Relaxed structures from a DFT study of a neutral B atom on Ge's site in clean Ge(111)-2×2 with adatoms

They can include metastable forms and reference structures, such as a clean host or a free molecule. Learned potentials proposed many of the starting structures, and made any amorphous part.

A slab (BGe122H12, net moment 1 μB), relaxed in r2SCAN+rVV10 with the first 36 atoms held:
135
Lattice="13.8573 0 0 6.9286 12.0007 0 0 0 30" pbc="T T F"
H 4.619 0 6
H 11.548 0 6
H 1.155 2 6
H 8.083 2 6
H 4.619 4 6
H 11.548 4 6
H 8.083 6 6
H 15.012 6 6
H 4.619 8.001 6
H 11.548 8.001 6
H 8.083 10.001 6
H 15.012 10.001 6
Ge 4.619 0 7.54
Ge 11.548 0 7.54
Ge 1.155 2 7.54
Ge 8.083 2 7.54
Ge 4.619 4 7.54
Ge 11.548 4 7.54
Ge 8.083 6 7.54
Ge 15.012 6 7.54
Ge 4.619 8.001 7.54
Ge 11.548 8.001 7.54
Ge 8.083 10.001 7.54
Ge 15.012 10.001 7.54
Ge 0 0 8.357
Ge 6.929 0 8.357
Ge 3.464 2 8.357
Ge 10.393 2 8.357
Ge 6.929 4 8.357
Ge 13.857 4 8.357
Ge 3.464 6 8.357
Ge 10.393 6 8.357
Ge 6.929 8.001 8.357
Ge 13.857 8.001 8.357
Ge 10.393 10.001 8.357
Ge 17.322 10.001 8.357
Ge 0.004 0.008 10.79
Ge 3.455 2 10.791
Ge 10.391 2.001 10.802
Ge 6.933 4.009 10.789
Ge 13.869 3.993 10.795
Ge 3.465 6 10.802
Ge 10.384 6 10.791
Ge 6.932 7.993 10.791
Ge 13.861 8.009 10.79
Ge 10.389 9.995 10.807
Ge 17.308 10.008 10.795
Ge 13.861 11.994 10.791
Ge 2.309 -0.001 11.624
Ge 9.232 0.007 11.64
Ge 5.774 2 11.558
Ge 12.704 2.001 11.621
Ge 2.319 3.998 11.639
Ge 9.238 4 11.621
Ge 5.775 6 11.621
Ge 12.704 5.999 11.56
Ge 9.233 7.992 11.636
Ge 16.167 8.002 11.621
Ge 12.703 9.999 11.624
Ge 19.63 10.001 11.56
Ge 5.779 2.008 13.981
Ge 12.704 5.997 13.986
Ge 19.628 10 13.986
Ge 2.304 0.006 14.08
Ge 9.222 0.012 14.103
Ge 12.706 2.003 14.076
Ge 2.328 3.992 14.103
Ge 9.223 4.009 14.073
Ge 5.789 5.992 14.073
Ge 9.224 7.976 14.099
Ge 16.167 8.005 14.075
Ge 12.71 9.999 14.08
Ge 4.638 0.031 14.842
Ge 11.555 4.027 14.847
Ge 14.985 5.997 14.85
Ge 4.639 8.02 14.848
Ge 18.489 11.975 14.85
Ge 8.039 2.02 14.894
Ge 15.009 2 14.926
Ge 4.661 3.971 14.894
Ge 11.562 7.97 14.851
Ge 8.051 9.996 14.851
Ge 15.015 9.997 14.927
Ge 8.074 5.982 14.966
Ge 4.657 0.069 17.297
Ge 11.587 4.074 17.303
Ge 14.973 5.993 17.304
Ge 11.565 7.893 17.305
Ge 18.517 8.074 17.303
Ge 7.982 9.962 17.306
Ge 18.488 11.963 17.303
Ge 1.176 2.009 17.395
Ge 7.877 2.234 17.359
Ge 4.924 3.939 17.358
Ge 7.951 5.774 17.44
Ge 15.007 10.026 17.396
Ge 10.308 2.039 17.699
Ge 3.543 5.946 17.701
Ge 10.386 9.987 17.716
B 6.936 4.011 18.079
Ge 6.947 0.071 18.188
Ge 3.515 2.052 18.188
Ge 13.865 3.997 18.248
Ge 10.307 5.964 18.223
Ge 6.939 7.908 18.222
Ge 17.314 10.007 18.25
Ge 13.857 0.006 18.255
Ge 13.862 8.004 18.256
Ge 10.448 1.989 20.093
Ge 17.26 6.055 20.092
Ge 10.383 10.009 20.116
Ge 6.911 3.985 20.243
Ge 6.915 0.032 20.69
Ge 3.491 2.012 20.69
Ge 10.556 6 20.719
Ge 6.837 8.143 20.72
Ge 13.758 4.151 20.751
Ge 13.767 7.851 20.763
Ge 17.494 9.999 20.752
Ge 20.688 11.856 20.763
Ge 9.259 3.915 21.162
Ge 5.675 5.98 21.154
Ge 9.281 8.083 21.249
Ge 9.331 0.099 21.291
Ge 12.594 2.006 21.296
Ge 5.826 2.097 21.35
Ge 16.198 4.134 21.29
Ge 16.215 7.919 21.299
Ge 12.573 9.977 21.302
Ge 9.271 11.887 21.304
Ge 12.678 5.997 22.004
Ge 5.778 9.981 22.004
Ge 10.316 2.058 22.696
Ge 3.547 5.966 22.695
Ge 10.374 9.978 22.73

A slab (BGe122H12), relaxed in r2SCAN+rVV10 with the first 36 atoms held:
135
Lattice="13.8573 0 0 6.9286 12.0007 0 0 0 30" pbc="T T F"
H 4.619 0 6
H 11.548 0 6
H 1.155 2 6
H 8.083 2 6
H 4.619 4 6
H 11.548 4 6
H 8.083 6 6
H 15.012 6 6
H 4.619 8.001 6
H 11.548 8.001 6
H 8.083 10.001 6
H 15.012 10.001 6
Ge 4.619 0 7.54
Ge 11.548 0 7.54
Ge 1.155 2 7.54
Ge 8.083 2 7.54
Ge 4.619 4 7.54
Ge 11.548 4 7.54
Ge 8.083 6 7.54
Ge 15.012 6 7.54
Ge 4.619 8.001 7.54
Ge 11.548 8.001 7.54
Ge 8.083 10.001 7.54
Ge 15.012 10.001 7.54
Ge 0 0 8.357
Ge 6.929 0 8.357
Ge 3.464 2 8.357
Ge 10.393 2 8.357
Ge 6.929 4 8.357
Ge 13.857 4 8.357
Ge 3.464 6 8.357
Ge 10.393 6 8.357
Ge 6.929 8.001 8.357
Ge 13.857 8.001 8.357
Ge 10.393 10.001 8.357
Ge 17.322 10.001 8.357
Ge 6.94 0 10.786
Ge 13.859 0.009 10.786
Ge 3.459 2.001 10.786
Ge 10.365 2.048 10.819
Ge 6.99 4.006 10.807
Ge 13.851 3.991 10.786
Ge 10.357 5.95 10.807
Ge 3.469 5.996 10.797
Ge 6.94 7.981 10.786
Ge 13.86 8.005 10.786
Ge 10.394 9.995 10.797
Ge 17.313 10.004 10.786
Ge 5.778 2.018 11.548
Ge 12.685 6.005 11.548
Ge 5.777 9.995 11.546
Ge 2.308 0.001 11.611
Ge 9.248 0.014 11.612
Ge 12.685 1.999 11.612
Ge 16.157 4 11.61
Ge 5.78 5.984 11.611
Ge 9.249 7.987 11.611
Ge 16.167 8.002 11.611
Ge 12.707 10.009 11.61
Ge 9.236 4.003 11.872
Ge 5.856 2.031 13.966
B 9.236 4.004 14.025
Ge 12.635 5.945 13.966
Ge 5.777 9.995 13.965
Ge 2.307 0.007 14.062
Ge 9.225 0.074 14.061
Ge 12.645 2.049 14.061
Ge 16.159 3.991 14.061
Ge 5.859 5.964 14.059
Ge 9.227 7.909 14.059
Ge 16.162 8.006 14.062
Ge 12.714 10.003 14.061
Ge 8.198 2.254 14.714
Ge 11.27 4.028 14.713
Ge 4.665 0.064 14.817
Ge 4.639 3.975 14.813
Ge 8.228 5.751 14.787
Ge 14.933 5.992 14.817
Ge 4.663 7.997 14.818
Ge 11.56 7.97 14.812
Ge 8.065 9.961 14.818
Ge 18.488 11.981 14.812
Ge 14.967 2.012 14.903
Ge 15.024 10.045 14.902
Ge 8.008 2.038 17.182
Ge 11.554 4.085 17.183
Ge 4.664 0.085 17.263
Ge 4.674 3.924 17.262
Ge 8.106 5.962 17.28
Ge 14.917 6.005 17.264
Ge 11.587 7.915 17.263
Ge 4.668 8.076 17.264
Ge 7.994 9.996 17.264
Ge 18.515 11.934 17.261
Ge 15.004 2.004 17.368
Ge 15.012 10.009 17.368
Ge 10.383 2.018 17.689
Ge 17.317 6.004 17.682
Ge 10.393 10.006 17.681
Ge 6.946 0.035 18.187
Ge 13.853 0.01 18.223
Ge 3.451 2.014 18.223
Ge 6.946 4.012 18.218
Ge 13.819 4.003 18.188
Ge 10.374 5.992 18.217
Ge 6.952 7.961 18.184
Ge 13.852 8.02 18.223
Ge 17.316 10.01 18.223
Ge 10.39 2.007 20.084
Ge 17.318 6.001 20.077
Ge 10.394 10.004 20.077
Ge 6.85 0.169 20.697
Ge 3.627 2.003 20.718
Ge 6.851 3.855 20.715
Ge 13.751 4.154 20.696
Ge 10.56 5.995 20.714
Ge 13.773 7.861 20.718
Ge 6.851 8.135 20.692
Ge 17.487 10 20.718
Ge 6.847 11.857 20.718
Ge 9.291 0.105 21.248
Ge 12.585 2.007 21.248
Ge 16.202 4.102 21.233
Ge 5.66 6.002 21.243
Ge 9.294 8.099 21.242
Ge 12.597 10.021 21.233
Ge 9.289 3.913 21.265
Ge 16.216 7.912 21.252
Ge 9.29 11.913 21.253
Ge 5.768 2.013 21.983
Ge 12.694 6.013 21.982
Ge 5.778 9.994 21.967
Ge 10.39 2.006 22.696
Ge 17.309 6.004 22.681
Ge 10.397 10.013 22.679

A slab (BGe122H12), relaxed in r2SCAN+rVV10 with the first 36 atoms held:
135
Lattice="13.8573 0 0 6.9286 12.0007 0 0 0 30" pbc="T T F"
H 4.619 0 6
H 11.548 0 6
H 1.155 2 6
H 8.083 2 6
H 4.619 4 6
H 11.548 4 6
H 8.083 6 6
H 15.012 6 6
H 4.619 8.001 6
H 11.548 8.001 6
H 8.083 10.001 6
H 15.012 10.001 6
Ge 4.619 0 7.54
Ge 11.548 0 7.54
Ge 1.155 2 7.54
Ge 8.083 2 7.54
Ge 4.619 4 7.54
Ge 11.548 4 7.54
Ge 8.083 6 7.54
Ge 15.012 6 7.54
Ge 4.619 8.001 7.54
Ge 11.548 8.001 7.54
Ge 8.083 10.001 7.54
Ge 15.012 10.001 7.54
Ge 0 0 8.357
Ge 6.929 0 8.357
Ge 3.464 2 8.357
Ge 10.393 2 8.357
Ge 6.929 4 8.357
Ge 13.857 4 8.357
Ge 3.464 6 8.357
Ge 10.393 6 8.357
Ge 6.929 8.001 8.357
Ge 13.857 8.001 8.357
Ge 10.393 10.001 8.357
Ge 17.322 10.001 8.357
Ge 0.009 0.008 10.785
Ge 6.904 0.043 10.807
Ge 3.516 1.998 10.808
Ge 10.383 1.998 10.798
Ge 6.904 3.954 10.808
Ge 13.867 3.989 10.784
Ge 3.471 5.988 10.798
Ge 10.381 5.997 10.785
Ge 6.934 7.987 10.784
Ge 13.863 8.011 10.785
Ge 10.399 10.008 10.797
Ge 17.309 10.001 10.785
Ge 12.702 6.002 11.546
Ge 19.63 10.002 11.546
Ge 2.315 0.02 11.611
Ge 12.696 2.002 11.609
Ge 2.314 3.982 11.61
Ge 9.218 4.006 11.611
Ge 5.788 5.987 11.61
Ge 9.24 8.006 11.609
Ge 16.169 7.996 11.612
Ge 12.716 10.017 11.61
Ge 16.146 11.997 11.61
Ge 5.773 2.001 11.828
B 5.776 1.997 13.951
Ge 12.702 5.999 13.966
Ge 5.775 10.001 13.966
Ge 2.382 0.042 14.06
Ge 9.168 0.042 14.058
Ge 12.708 2 14.058
Ge 2.383 3.958 14.057
Ge 9.166 3.958 14.059
Ge 5.774 5.916 14.057
Ge 9.236 7.996 14.058
Ge 16.165 8.004 14.062
Ge 12.701 10.082 14.057
Ge 4.774 0.275 14.713
Ge 7.768 2.004 14.713
Ge 4.774 3.733 14.713
Ge 11.518 4.022 14.815
Ge 15.006 5.969 14.815
Ge 4.649 7.99 14.815
Ge 11.575 8.018 14.814
Ge 8.079 10.037 14.815
Ge 18.447 11.986 14.814
Ge 1.159 2.005 14.899
Ge 8.078 6 14.898
Ge 15.006 10.011 14.898
Ge 4.681 0.114 17.181
Ge 7.954 2.004 17.181
Ge 4.681 3.892 17.181
Ge 11.582 4.076 17.262
Ge 14.93 5.999 17.262
Ge 11.589 7.936 17.26
Ge 4.661 8.071 17.261
Ge 8.001 10.009 17.262
Ge 18.511 11.933 17.26
Ge 1.164 2.003 17.367
Ge 8.077 5.994 17.367
Ge 15.005 10.012 17.366
Ge 10.352 2.008 17.651
Ge 3.478 5.976 17.651
Ge 10.406 10.04 17.65
Ge 6.918 0.019 18.213
Ge 13.853 0.018 18.217
Ge 3.473 2.009 18.209
Ge 6.917 3.997 18.209
Ge 13.854 3.999 18.222
Ge 10.38 6.013 18.217
Ge 6.932 8.003 18.221
Ge 13.858 8.014 18.217
Ge 17.309 10.006 18.216
Ge 10.377 2.009 20.05
Ge 3.467 5.994 20.05
Ge 10.396 10.02 20.05
Ge 6.836 0.162 20.708
Ge 3.634 2.004 20.703
Ge 6.841 3.856 20.702
Ge 13.764 4.157 20.717
Ge 10.559 6.008 20.711
Ge 13.774 7.858 20.71
Ge 6.84 8.16 20.716
Ge 17.487 10.002 20.709
Ge 20.697 11.862 20.711
Ge 9.281 0.102 21.231
Ge 12.576 2.011 21.221
Ge 9.281 3.919 21.236
Ge 16.215 4.098 21.232
Ge 5.665 6.007 21.232
Ge 16.222 7.904 21.224
Ge 9.292 8.117 21.221
Ge 12.594 10.015 21.231
Ge 9.287 11.923 21.236
Ge 5.764 2.018 21.988
Ge 12.692 6.019 21.987
Ge 19.62 10.019 21.986
Ge 10.375 2.008 22.658
Ge 3.466 5.999 22.659
Ge 10.395 10.02 22.658
